Relaxed structures from a DFT study of these cases:
- tricarbonyl(trimethylenemethane)ruthenium adsorbed on a full inhibitor layer of butanethiol (bound by BuSH + OH* → C4H9S* + H2O; 3.0 per nm²) on hydroxylated monoclinic ZrO2(-111), with 4.5 bridging OH per nm²
- the reaction O-H* + Ru(tmm)(CO)3 → O-Ru(CO)3(tmm·H)* (Ru(tmm)(CO)3 = tricarbonyl(trimethylenemethane)ruthenium) at a full inhibitor layer of butanethiol (bound by BuSH + OH* → C4H9S* + H2O; 3.0 per nm²) on hydroxylated monoclinic ZrO2(-111), with 4.5 bridging OH per nm²
- the reaction [C4H9S]* + Ru(tmm)(CO)3 → [C4H9S]Ru(tmm)(CO)2* + CO (Ru(tmm)(CO)3 = tricarbonyl(trimethylenemethane)ruthenium) at a full inhibitor layer of butanethiol (bound by BuSH + OH* → C4H9S* + H2O; 3.0 per nm²) on hydroxylated monoclinic ZrO2(-111), with 4.5 bridging OH per nm²
- the reaction Ru(tmm)(CO)3 → Ru(tmm)(CO)2* + CO (Ru(tmm)(CO)3 = tricarbonyl(trimethylenemethane)ruthenium) at a full inhibitor layer of butanethiol (bound by BuSH + OH* → C4H9S* + H2O; 3.0 per nm²) on hydroxylated monoclinic ZrO2(-111), with 4.5 bridging OH per nm²
- tricarbonyl(trimethylenemethane)ruthenium adsorbed on a full inhibitor layer of butanethiol (bound by BuSH + OH* → C4H9S* + H2O; 3.0 per nm²), less one molecule per cell, on hydroxylated monoclinic ZrO2(-111), with 4.5 bridging OH per nm²
- the reaction [C4H9S]* + Ru(tmm)(CO)3 → [C4H9S]Ru(tmm)(CO)2* + CO (Ru(tmm)(CO)3 = tricarbonyl(trimethylenemethane)ruthenium) at a full inhibitor layer of butanethiol (bound by BuSH + OH* → C4H9S* + H2O; 3.0 per nm²), less one molecule per cell, on hydroxylated monoclinic ZrO2(-111), with 4.5 bridging OH per nm²
- the reaction O-H* + Ru(tmm)(CO)3 → O-Ru(CO)3(tmm·H)* (Ru(tmm)(CO)3 = tricarbonyl(trimethylenemethane)ruthenium) at a full inhibitor layer of butanethiol (bound by BuSH + OH* → C4H9S* + H2O; 3.0 per nm²), less one molecule per cell, on hydroxylated monoclinic ZrO2(-111), with 4.5 bridging OH per nm²
- the reaction Ru(tmm)(CO)3 → Ru(tmm)(CO)2* + CO (Ru(tmm)(CO)3 = tricarbonyl(trimethylenemethane)ruthenium) at a full inhibitor layer of butanethiol (bound by BuSH + OH* → C4H9S* + H2O; 3.0 per nm²), less one molecule per cell, on hydroxylated monoclinic ZrO2(-111), with 4.5 bridging OH per nm²

They can include metastable forms and reference structures, such as a clean host or a free molecule. Learned potentials proposed many of the starting structures, and made any amorphous part.

A slab (C23H50O77RuS4Zr36), relaxed in r2SCAN+rVV10 with the first 45 atoms held:
191
Lattice="11.9703 0 0 -4.9808 11.1149 0 0 0 32.5" pbc="T T F"
H 0.136 2.003 6.001
H 6.455 5.707 6.001
H 0.808 9.414 6
H 7.439 2.711 6.131
H 1.79 6.416 6.131
H -3.862 10.115 6.135
O -0.314 2.757 6.399
O 6.005 6.461 6.4
O 0.357 10.167 6.4
O 7.946 3.331 6.665
O 2.297 7.037 6.664
O -3.355 10.739 6.665
O 10.665 0.424 7.316
O 5.014 4.129 7.315
O -0.636 7.834 7.316
O 4.149 0.677 7.63
O 8.146 0.699 7.563
Zr 9.684 2.355 7.648
O -1.501 4.382 7.631
O 2.496 4.404 7.561
Zr 4.033 6.059 7.648
O -3.155 8.109 7.562
O 4.819 8.087 7.63
Zr -1.617 9.764 7.648
Zr 3.741 2.632 8.046
Zr -1.91 6.337 8.046
Zr 4.411 10.042 8.046
Zr 6.226 0.108 8.101
Zr 0.575 3.813 8.1
Zr 6.894 7.518 8.101
O 1.751 2.014 8.175
O 8.07 5.719 8.178
O 2.42 9.424 8.178
Zr 0.501 0.4 8.405
Zr 6.821 4.106 8.405
Zr 1.17 7.811 8.405
O 5.89 2.14 8.743
O 0.24 5.845 8.743
O 6.559 9.55 8.743
O -0.659 2.231 9.026
O 5.661 5.936 9.027
O 0.01 9.641 9.027
O 8.57 3.07 9.241
O 2.919 6.775 9.241
O -2.731 10.48 9.241
O 3.798 3 9.987
O -1.85 6.716 9.985
O 4.467 10.428 9.987
O 6.682 0.191 10.323
O 1.032 3.901 10.313
O 7.35 7.603 10.312
O 0.237 0.312 10.544
O 6.564 4.017 10.544
O 0.91 7.723 10.545
Zr 5.564 2.027 10.84
Zr -0.091 5.737 10.845
Zr 6.219 9.443 10.851
O -1.406 4.17 11.02
O 4.911 7.872 11.016
O 4.253 0.46 11.051
Zr -0.279 2.334 11.17
Zr 6.044 6.041 11.163
Zr 0.391 9.744 11.187
Zr 8.624 3.556 11.263
Zr 2.971 7.256 11.258
Zr -2.684 10.968 11.263
O 9.742 1.727 11.433
O 4.092 5.434 11.411
O -1.559 9.141 11.425
Zr 8.429 0.147 11.59
Zr 2.773 3.861 11.574
Zr -2.876 7.564 11.573
O 1.783 1.871 11.87
O 8.11 5.57 11.877
O 2.456 9.272 11.876
O 7.303 1.997 12.108
O 1.654 5.702 12.105
O -3.996 9.401 12.089
O 4.555 2.904 12.43
O -1.099 6.611 12.437
O 5.181 10.277 12.449
O -0.213 2.86 13.179
O 6.136 6.556 13.166
O 0.468 10.192 13.235
O 8.958 3.679 13.442
O 3.319 7.366 13.444
O -2.337 11.074 13.429
O 8.08 0.032 13.697
O 2.431 3.743 13.659
O -3.209 7.462 13.664
Zr 1.499 1.779 14.031
Zr 7.844 5.494 14.035
Zr 2.229 9.153 14.033
O 0.222 0.177 14.112
Zr 7.749 2.066 14.294
Zr 2.099 5.751 14.305
O 0.954 7.569 14.329
Zr -3.57 9.484 14.271
Zr 4.581 3.273 14.364
O 6.589 3.879 14.375
Zr -1.061 7.002 14.38
Zr 5.253 10.711 14.403
O 4.187 5.256 14.648
O 9.798 1.574 14.738
O 5.799 1.466 14.762
Zr -1.298 3.624 14.762
O 0.161 5.205 14.771
Zr 5.038 7.314 14.758
O 6.494 8.921 14.775
O -1.494 8.958 14.787
Zr -0.67 11.022 14.766
O 3.301 1.789 15.113
O -2.329 5.499 15.111
O 4.003 9.166 15.128
O 0.399 2.603 15.678
O 6.73 6.372 15.718
H 6.494 5.734 16.399
S 1.003 9.818 16.367
H 0.711 2.543 16.589
S 8.733 2.91 16.649
H -3.287 8.293 16.581
S -2.817 10.716 16.581
H 7.164 0.777 16.669
S 3.321 6.356 16.717
O 10.854 0.144 17.09
H 3.162 10.482 17.088
H 6.732 4.057 17.226
C 2.177 10.939 17.194
H 8.143 5.143 17.278
C -3.125 9.077 17.34
C 7.773 4.156 17.563
H 2.32 8.308 17.726
H -1.113 8.421 17.726
C 11.295 0.897 17.839
H 2.494 1.81 17.929
H -4.083 9.169 17.863
O -0.818 4.774 17.976
C 2.67 7.35 18.104
H 5.447 8.025 18.059
H 5.721 1.884 18.314
C -2.028 8.626 18.292
H 4.715 0.452 18.415
H 2.289 3.571 18.45
C -0.631 3.746 18.449
H -2.629 6.569 18.423
H 4.426 9.401 18.428
H 1.794 6.813 18.476
C 2.085 2.521 18.639
C 6.825 0.077 18.654
C 5.588 0.942 18.862
C 4.839 8.479 18.851
H -1.776 9.452 18.968
H 7.691 0.582 19.101
C 7.808 4.013 19.077
C -2.441 7.404 19.104
Ru -0.058 2.093 19.213
C 3.689 7.549 19.219
H 1.729 10.24 19.187
H 6.816 5.91 19.298
H 7.642 2.969 19.362
H 5.754 4.524 19.438
H 1.843 0.001 19.46
H 8.801 4.285 19.451
H 4.085 6.58 19.546
H -3.391 7.611 19.612
C 6.745 4.9 19.721
H -0.419 6.851 19.654
H 6.534 9.494 19.77
C 1.872 2.1 19.989
C 5.716 8.825 20.048
C -1.388 7.009 20.131
H 3.159 7.977 20.081
C 1.459 0.74 20.153
C 5.337 1.228 20.336
C 10.413 1.714 20.337
H 4.503 1.915 20.48
H 6.152 7.928 20.495
H 1.376 4.102 20.664
H -1.657 6.085 20.651
H 6.223 1.669 20.802
C 1.192 3.045 20.817
H 5.131 9.328 20.823
H 5.11 0.306 20.879
H -1.265 7.792 20.884
O 9.532 1.503 21.036
H 1.192 0.392 21.143
C 6.864 4.968 21.236
H 7.819 5.41 21.534
H 6.809 3.97 21.678
H 6.066 5.57 21.675
H 0.898 2.751 21.817

A slab (C23H50O77RuS4Zr36), relaxed in r2SCAN+rVV10 with the first 45 atoms held:
191
Lattice="11.9703 0 0 -4.9808 11.1149 0 0 0 32.5" pbc="T T F"
H 0.136 2.003 6.001
H 6.455 5.707 6.001
H 0.808 9.414 6
H 7.439 2.711 6.131
H 1.79 6.416 6.131
H -3.862 10.115 6.135
O -0.314 2.757 6.399
O 6.005 6.461 6.4
O 0.357 10.167 6.4
O 7.946 3.331 6.665
O 2.297 7.037 6.664
O -3.355 10.739 6.665
O 10.665 0.424 7.316
O 5.014 4.129 7.315
O -0.636 7.834 7.316
O 4.149 0.677 7.63
O 8.146 0.699 7.563
Zr 9.684 2.355 7.648
O -1.501 4.382 7.631
O 2.496 4.404 7.561
Zr 4.033 6.059 7.648
O -3.155 8.109 7.562
O 4.819 8.087 7.63
Zr -1.617 9.764 7.648
Zr 3.741 2.632 8.046
Zr -1.91 6.337 8.046
Zr 4.411 10.042 8.046
Zr 6.226 0.108 8.101
Zr 0.575 3.813 8.1
Zr 6.894 7.518 8.101
O 1.751 2.014 8.175
O 8.07 5.719 8.178
O 2.42 9.424 8.178
Zr 0.501 0.4 8.405
Zr 6.821 4.106 8.405
Zr 1.17 7.811 8.405
O 5.89 2.14 8.743
O 0.24 5.845 8.743
O 6.559 9.55 8.743
O -0.659 2.231 9.026
O 5.661 5.936 9.027
O 0.01 9.641 9.027
O 8.57 3.07 9.241
O 2.919 6.775 9.241
O -2.731 10.48 9.241
O 3.799 3.001 9.986
O -1.852 6.714 9.985
O 4.466 10.425 9.988
O 6.684 0.192 10.325
O 1.031 3.902 10.312
O 7.349 7.602 10.311
O 0.236 0.31 10.544
O 6.565 4.016 10.544
O 0.91 7.725 10.543
Zr 5.565 2.027 10.841
Zr -0.09 5.737 10.845
Zr 6.218 9.442 10.851
O -1.406 4.171 11.025
O 4.912 7.87 11.02
O 4.254 0.46 11.051
Zr -0.278 2.333 11.169
Zr 6.044 6.041 11.166
Zr 0.391 9.743 11.188
Zr 8.625 3.555 11.263
Zr 2.971 7.255 11.259
Zr -2.684 10.967 11.261
O 9.74 1.726 11.429
O 4.093 5.433 11.413
O -1.56 9.141 11.422
Zr 8.429 0.146 11.592
Zr 2.772 3.862 11.573
Zr -2.877 7.564 11.573
O 1.786 1.871 11.863
O 8.109 5.57 11.879
O 2.456 9.268 11.88
O 7.304 1.998 12.116
O 1.654 5.706 12.101
O -3.999 9.398 12.09
O 4.556 2.904 12.427
O -1.096 6.621 12.434
O 5.179 10.272 12.452
O -0.212 2.843 13.174
O 6.136 6.555 13.172
O 0.466 10.188 13.234
O 8.958 3.682 13.444
O -2.344 11.072 13.423
O 3.318 7.363 13.451
O 8.075 0.029 13.697
O 2.433 3.742 13.655
O -3.213 7.459 13.665
Zr 1.497 1.773 14.024
Zr 7.847 5.492 14.04
Zr 2.231 9.156 14.038
O 0.216 0.168 14.114
Zr 7.745 2.069 14.296
Zr 2.1 5.75 14.309
Zr -3.575 9.48 14.273
Zr 4.58 3.269 14.361
O 6.59 3.878 14.374
Zr -1.06 7.004 14.377
O 0.957 7.576 14.362
Zr 5.249 10.705 14.404
O 9.786 1.566 14.725
O 0.157 5.201 14.734
O 4.194 5.25 14.65
O 5.799 1.466 14.754
Zr -1.294 3.626 14.76
Zr 5.036 7.303 14.765
O 6.494 8.904 14.792
O -1.5 8.963 14.78
Zr -0.679 11.02 14.758
O 3.302 1.784 15.105
O -2.325 5.508 15.112
O 4.001 9.164 15.137
O 0.417 2.611 15.668
O 6.703 6.312 15.751
H 6.386 5.603 16.323
S 0.993 9.85 16.365
H -3.192 8.296 16.545
H 0.668 2.427 16.581
S 8.841 2.932 16.65
S -2.843 10.73 16.575
S 3.281 6.328 16.707
H 6.805 0.935 16.891
O 10.834 0.176 17.137
H 3.062 10.801 17.089
H 8.154 5.177 17.238
C -3.161 9.087 17.314
C 2.017 11.052 17.285
H 6.058 3.768 17.536
H 2.185 8.251 17.653
H 7.8 9.122 17.735
C 8.169 4.214 17.75
O -0.487 4.886 17.801
C 11.231 0.961 17.877
H -1.137 8.708 17.927
H 5.324 8.026 17.961
H -2.358 6.575 18.138
C 2.578 7.324 18.065
H 2.437 1.576 18.197
C 6.817 3.838 18.331
C -0.458 3.866 18.322
H 4.317 9.421 18.283
C -2.14 8.689 18.368
H 1.727 6.755 18.452
H 2.364 3.383 18.569
H 8.884 4.312 18.573
H -0.419 10.915 18.563
C 4.731 8.518 18.743
H 5.172 1.419 18.8
C 2.055 2.374 18.822
H 6.89 2.833 18.759
C 1.717 11.017 18.776
C -2.433 7.31 18.943
H 6.173 5.796 18.968
C 5.296 0.381 19.129
Ru -0.154 2.21 19.22
C 3.587 7.607 19.168
H -2.136 9.439 19.168
H 1.864 10.001 19.159
H 7.441 0.532 19.282
H 8.499 7.273 19.298
H 4.269 4.231 19.424
C 6.353 4.809 19.412
H 3.989 6.667 19.558
H 6.454 9.545 19.594
H -0.446 6.981 19.741
H -3.49 11.08 19.789
C 5.632 8.898 19.91
H 3.05 8.082 20
C 5.103 4.316 20.125
H 7.166 4.94 20.136
C -1.486 6.937 20.075
C 1.69 2.086 20.174
C 10.156 2.117 20.165
C 1.122 0.789 20.387
H -1.675 5.924 20.442
H 6.066 8.01 20.377
C 5.013 0.267 20.62
H 5.269 3.328 20.563
O 9.16 2.112 20.731
H 1.355 4.173 20.661
H 5.069 9.435 20.679
H 4.025 0.652 20.875
C 1.044 3.155 20.867
H 4.8 4.99 20.928
H -1.593 7.623 20.919
H 0.078 10.338 20.943
H 5.752 0.823 21.205
H 0.731 0.539 21.366
H 0.635 2.97 21.853

A slab (C23H50O77RuS4Zr36), relaxed in r2SCAN+rVV10 with the first 45 atoms held:
191
Lattice="11.9703 0 0 -4.9808 11.1149 0 0 0 32.5" pbc="T T F"
H 0.136 2.003 6.001
H 6.455 5.707 6.001
H 0.808 9.414 6
H 7.439 2.711 6.131
H 1.79 6.416 6.131
H -3.862 10.115 6.135
O -0.314 2.757 6.399
O 6.005 6.461 6.4
O 0.357 10.167 6.4
O 7.946 3.331 6.665
O 2.297 7.037 6.664
O -3.355 10.739 6.665
O 10.665 0.424 7.316
O 5.014 4.129 7.315
O -0.636 7.834 7.316
O 4.149 0.677 7.63
O 8.146 0.699 7.563
Zr 9.684 2.355 7.648
O -1.501 4.382 7.631
O 2.496 4.404 7.561
Zr 4.033 6.059 7.648
O -3.155 8.109 7.562
O 4.819 8.087 7.63
Zr -1.617 9.764 7.648
Zr 3.741 2.632 8.046
Zr -1.91 6.337 8.046
Zr 4.411 10.042 8.046
Zr 6.226 0.108 8.101
Zr 0.575 3.813 8.1
Zr 6.894 7.518 8.101
O 1.751 2.014 8.175
O 8.07 5.719 8.178
O 2.42 9.424 8.178
Zr 0.501 0.4 8.405
Zr 6.821 4.106 8.405
Zr 1.17 7.811 8.405
O 5.89 2.14 8.743
O 0.24 5.845 8.743
O 6.559 9.55 8.743
O -0.659 2.231 9.026
O 5.661 5.936 9.027
O 0.01 9.641 9.027
O 8.57 3.07 9.241
O 2.919 6.775 9.241
O -2.731 10.48 9.241
O 3.794 2.999 9.987
O -1.847 6.719 9.986
O 4.47 10.438 9.982
O 6.68 0.195 10.318
O 1.033 3.904 10.311
O 7.349 7.599 10.313
O 0.234 0.314 10.543
O 6.568 4.016 10.544
O 0.91 7.723 10.545
Zr 5.56 2.03 10.835
Zr -0.091 5.74 10.848
Zr 6.215 9.441 10.855
O -1.403 4.168 11.011
O 4.909 7.871 11.009
O 4.249 0.467 11.055
Zr -0.266 2.33 11.158
Zr 6.041 6.037 11.164
Zr 0.386 9.745 11.177
Zr 8.633 3.561 11.27
Zr 2.972 7.253 11.255
Zr -2.693 10.985 11.277
O 4.085 5.433 11.411
O -1.56 9.144 11.43
O 9.752 1.729 11.46
Zr 8.433 0.145 11.577
Zr 2.763 3.851 11.585
Zr -2.875 7.567 11.572
O 1.772 1.881 11.883
O 8.121 5.568 11.874
O 2.455 9.278 11.872
O 7.299 1.995 12.115
O 1.652 5.702 12.111
O -4.005 9.399 12.086
O 4.569 2.928 12.422
O -1.102 6.605 12.444
O 5.165 10.273 12.444
O -0.198 2.909 13.17
O 6.13 6.537 13.159
O 0.475 10.21 13.219
O 3.331 7.372 13.436
O -2.372 11.054 13.423
O 8.95 3.664 13.456
O 8.1 0.06 13.69
O 2.435 3.757 13.675
O -3.215 7.462 13.667
Zr 7.862 5.494 14.03
Zr 2.222 9.16 14.024
O 0.169 0.206 14.083
Zr 1.449 1.807 14.134
Zr 7.736 2.08 14.26
Zr 2.125 5.772 14.3
O 0.95 7.585 14.291
Zr -3.586 9.494 14.258
Zr 4.587 3.281 14.353
O 6.595 3.89 14.401
Zr -1.065 7.001 14.388
Zr 5.217 10.739 14.409
O 4.181 5.257 14.706
Zr 5.049 7.341 14.75
O 6.467 8.941 14.738
Zr -0.684 11.013 14.728
O 5.813 1.472 14.76
Zr -1.178 3.607 14.772
O 0.2 5.238 14.818
O -1.517 8.955 14.789
O 9.713 1.644 14.911
O 3.337 1.767 15.029
O -2.309 5.464 15.092
O 3.984 9.192 15.109
O 0.411 2.62 15.726
O 6.749 6.382 15.71
H 6.446 5.724 16.343
S 0.929 9.783 16.347
S -2.865 10.813 16.525
H -3.314 8.391 16.614
H 2.598 3.748 16.653
S 3.365 6.526 16.714
H 6.861 0.812 16.779
O 5.687 10.901 16.856
S 8.265 2.896 17.028
H 3.018 10.627 17.15
C 10.998 0.839 17.223
H 3.156 2.182 17.294
C -3.265 9.223 17.338
C 1.982 10.957 17.259
C 9.99 3.77 17.438
H 6.179 3.973 17.39
C 2.847 3.189 17.553
H 7.577 5.071 17.615
H 2.699 8.647 17.597
H 7.692 9.327 17.738
Ru -0.345 2.493 17.768
C 7.173 4.08 17.842
O -2.1 4.85 17.93
H 0.996 5.111 17.91
H 3.676 3.72 18.034
C 2.758 7.649 18.015
H -1.299 8.653 17.976
H 1.74 7.336 18.258
H 4.464 0.194 18.352
H 5.596 7.885 18.375
C -2.276 8.851 18.431
H 5.344 1.701 18.475
C 1.706 3.18 18.51
H -3.047 6.851 18.538
H 4.697 9.376 18.532
C 0.822 4.274 18.577
C 1.588 11.076 18.723
C 5.253 0.701 18.918
H 2.015 1.104 18.937
C 4.935 8.442 19.05
H -2.135 9.71 19.097
H 7.371 0.5 19.246
C 1.417 1.974 19.18
C -2.749 7.642 19.23
H 1.529 10.081 19.179
C 3.635 7.673 19.259
C 10.747 2.308 19.385
C 7.112 3.909 19.353
H 0.274 4.498 19.484
H 6.855 2.878 19.609
H 5.105 4.646 19.567
H 6.335 5.89 19.636
H 3.837 6.656 19.612
H -0.79 6.808 19.598
H 8.106 4.101 19.769
H 8.327 7.913 19.802
C 6.101 4.871 19.966
H 3.063 8.17 20.053
H 0.975 1.981 20.169
C -1.673 7.111 20.166
H 6.552 9.361 20.179
C 4.853 0.815 20.382
O 10.163 2.168 20.363
C 5.652 8.765 20.354
H 3.946 1.411 20.508
H -2.022 6.24 20.726
H -0.314 10.942 20.812
H -1.364 7.873 20.888
H 5.952 7.858 20.886
H 5.645 1.283 20.973
H 5.001 9.337 21.02
C 6.076 4.81 21.485
H 5.833 3.804 21.833
H 7.049 5.08 21.903
H 5.333 5.494 21.899

A slab (C23H50O77RuS4Zr36), relaxed in r2SCAN+rVV10 with the first 45 atoms held:
191
Lattice="11.9703 0 0 -4.9808 11.1149 0 0 0 32.5" pbc="T T F"
H 0.136 2.003 6.001
H 6.455 5.707 6.001
H 0.808 9.414 6
H 7.439 2.711 6.131
H 1.79 6.416 6.131
H -3.862 10.115 6.135
O -0.314 2.757 6.399
O 6.005 6.461 6.4
O 0.357 10.167 6.4
O 7.946 3.331 6.665
O 2.297 7.037 6.664
O -3.355 10.739 6.665
O 10.665 0.424 7.316
O 5.014 4.129 7.315
O -0.636 7.834 7.316
O 4.149 0.677 7.63
O 8.146 0.699 7.563
Zr 9.684 2.355 7.648
O -1.501 4.382 7.631
O 2.496 4.404 7.561
Zr 4.033 6.059 7.648
O -3.155 8.109 7.562
O 4.819 8.087 7.63
Zr -1.617 9.764 7.648
Zr 3.741 2.632 8.046
Zr -1.91 6.337 8.046
Zr 4.411 10.042 8.046
Zr 6.226 0.108 8.101
Zr 0.575 3.813 8.1
Zr 6.894 7.518 8.101
O 1.751 2.014 8.175
O 8.07 5.719 8.178
O 2.42 9.424 8.178
Zr 0.501 0.4 8.405
Zr 6.821 4.106 8.405
Zr 1.17 7.811 8.405
O 5.89 2.14 8.743
O 0.24 5.845 8.743
O 6.559 9.55 8.743
O -0.659 2.231 9.026
O 5.661 5.936 9.027
O 0.01 9.641 9.027
O 8.57 3.07 9.241
O 2.919 6.775 9.241
O -2.731 10.48 9.241
O 3.794 2.999 9.987
O -1.847 6.719 9.986
O 4.47 10.438 9.982
O 6.68 0.194 10.317
O 1.033 3.905 10.311
O 7.349 7.599 10.313
O 0.234 0.314 10.543
O 6.568 4.016 10.544
O 0.91 7.723 10.545
Zr 5.56 2.031 10.834
Zr -0.091 5.739 10.848
Zr 6.215 9.442 10.854
O -1.403 4.168 11.012
O 4.91 7.871 11.01
O 4.249 0.466 11.055
Zr -0.266 2.33 11.158
Zr 6.041 6.036 11.165
Zr 0.386 9.745 11.177
Zr 8.633 3.561 11.27
Zr 2.973 7.254 11.256
Zr -2.693 10.985 11.276
O 4.084 5.434 11.412
O -1.56 9.144 11.43
O 9.753 1.729 11.46
Zr 8.432 0.146 11.576
Zr 2.763 3.85 11.585
Zr -2.875 7.566 11.572
O 1.772 1.882 11.883
O 8.121 5.568 11.874
O 2.455 9.278 11.875
O 7.299 1.996 12.113
O 1.652 5.703 12.114
O -4.005 9.398 12.085
O 4.568 2.927 12.421
O -1.1 6.605 12.445
O 5.163 10.272 12.442
O -0.196 2.912 13.17
O 6.129 6.532 13.162
O 0.476 10.21 13.22
O 3.331 7.373 13.438
O -2.373 11.055 13.42
O 8.951 3.665 13.457
O 8.1 0.061 13.691
O 2.436 3.757 13.675
O -3.216 7.46 13.666
Zr 7.862 5.493 14.032
Zr 2.222 9.162 14.027
O 0.168 0.207 14.077
Zr 1.449 1.806 14.134
Zr 7.737 2.08 14.262
Zr 2.127 5.773 14.298
O 0.95 7.589 14.301
Zr -3.587 9.494 14.254
Zr 4.586 3.281 14.352
O 6.594 3.89 14.396
Zr -1.065 7.001 14.389
Zr 5.217 10.74 14.405
O 4.177 5.255 14.714
O 6.465 8.943 14.735
Zr -0.686 11.011 14.725
O 5.812 1.472 14.757
Zr -1.178 3.607 14.771
O 0.202 5.239 14.818
Zr 5.05 7.342 14.752
O -1.52 8.956 14.783
O 9.721 1.643 14.905
O 3.337 1.766 15.029
O -2.307 5.464 15.098
O 3.984 9.195 15.111
O 0.41 2.621 15.726
O 6.757 6.388 15.709
H 6.473 5.75 16.37
S 0.911 9.784 16.356
S -2.873 10.819 16.522
H 2.597 3.77 16.638
H -3.316 8.394 16.567
S 3.382 6.551 16.72
H 6.676 0.863 16.875
O 5.676 10.899 16.864
S 8.254 2.858 16.998
C 11 0.834 17.226
H 2.948 10.766 17.151
H 3.159 2.205 17.277
H 6.17 3.959 17.301
C -3.313 9.222 17.299
C 1.89 10.997 17.302
C 9.978 3.746 17.444
C 2.849 3.212 17.537
H 7.576 5.017 17.634
H 2.846 8.722 17.555
H 7.624 9.314 17.645
Ru -0.342 2.49 17.765
C 7.142 4.027 17.804
H 0.985 5.125 17.898
H 3.678 3.745 18.017
O -2.136 4.809 17.96
C 2.802 7.726 17.985
H -1.377 8.674 18.044
H 1.752 7.497 18.178
H 8.879 6.814 18.424
C -2.386 8.837 18.44
C 1.71 3.199 18.497
H 5.626 7.831 18.492
H -0.592 11.057 18.463
C 0.819 4.286 18.564
H 4.789 9.361 18.638
H 5.114 1.515 18.684
C 1.532 11.004 18.78
H 2.037 1.126 18.927
C 5.137 0.482 19.052
C 4.957 8.405 19.146
H -2.312 9.675 19.143
C 1.433 1.992 19.172
C -2.884 7.591 19.162
H 1.582 9.987 19.183
H 7.276 0.474 19.311
C 7.003 3.8 19.302
C 3.615 7.695 19.272
C 10.765 2.301 19.39
H 5.11 4.815 19.404
H 6.625 2.792 19.495
H 0.269 4.505 19.472
H 3.75 6.666 19.622
H 6.49 5.835 19.746
H -0.938 6.813 19.691
H 8.136 7.818 19.656
H 7.992 3.861 19.766
C 6.075 4.836 19.924
H 3.027 8.207 20.045
H 0.996 1.999 20.163
C -1.882 7.066 20.18
O 10.194 2.156 20.375
H 6.545 9.235 20.383
C 4.769 0.446 20.528
C 5.619 8.665 20.492
H 3.798 0.911 20.715
H -2.25 6.164 20.674
H -0.259 10.53 20.89
H 5.861 7.733 21.01
H -1.672 7.812 20.951
H 5.512 0.972 21.134
H 4.954 9.239 21.142
C 5.865 4.615 21.414
H 5.42 3.635 21.603
H 5.201 5.369 21.841
H 6.813 4.659 21.955
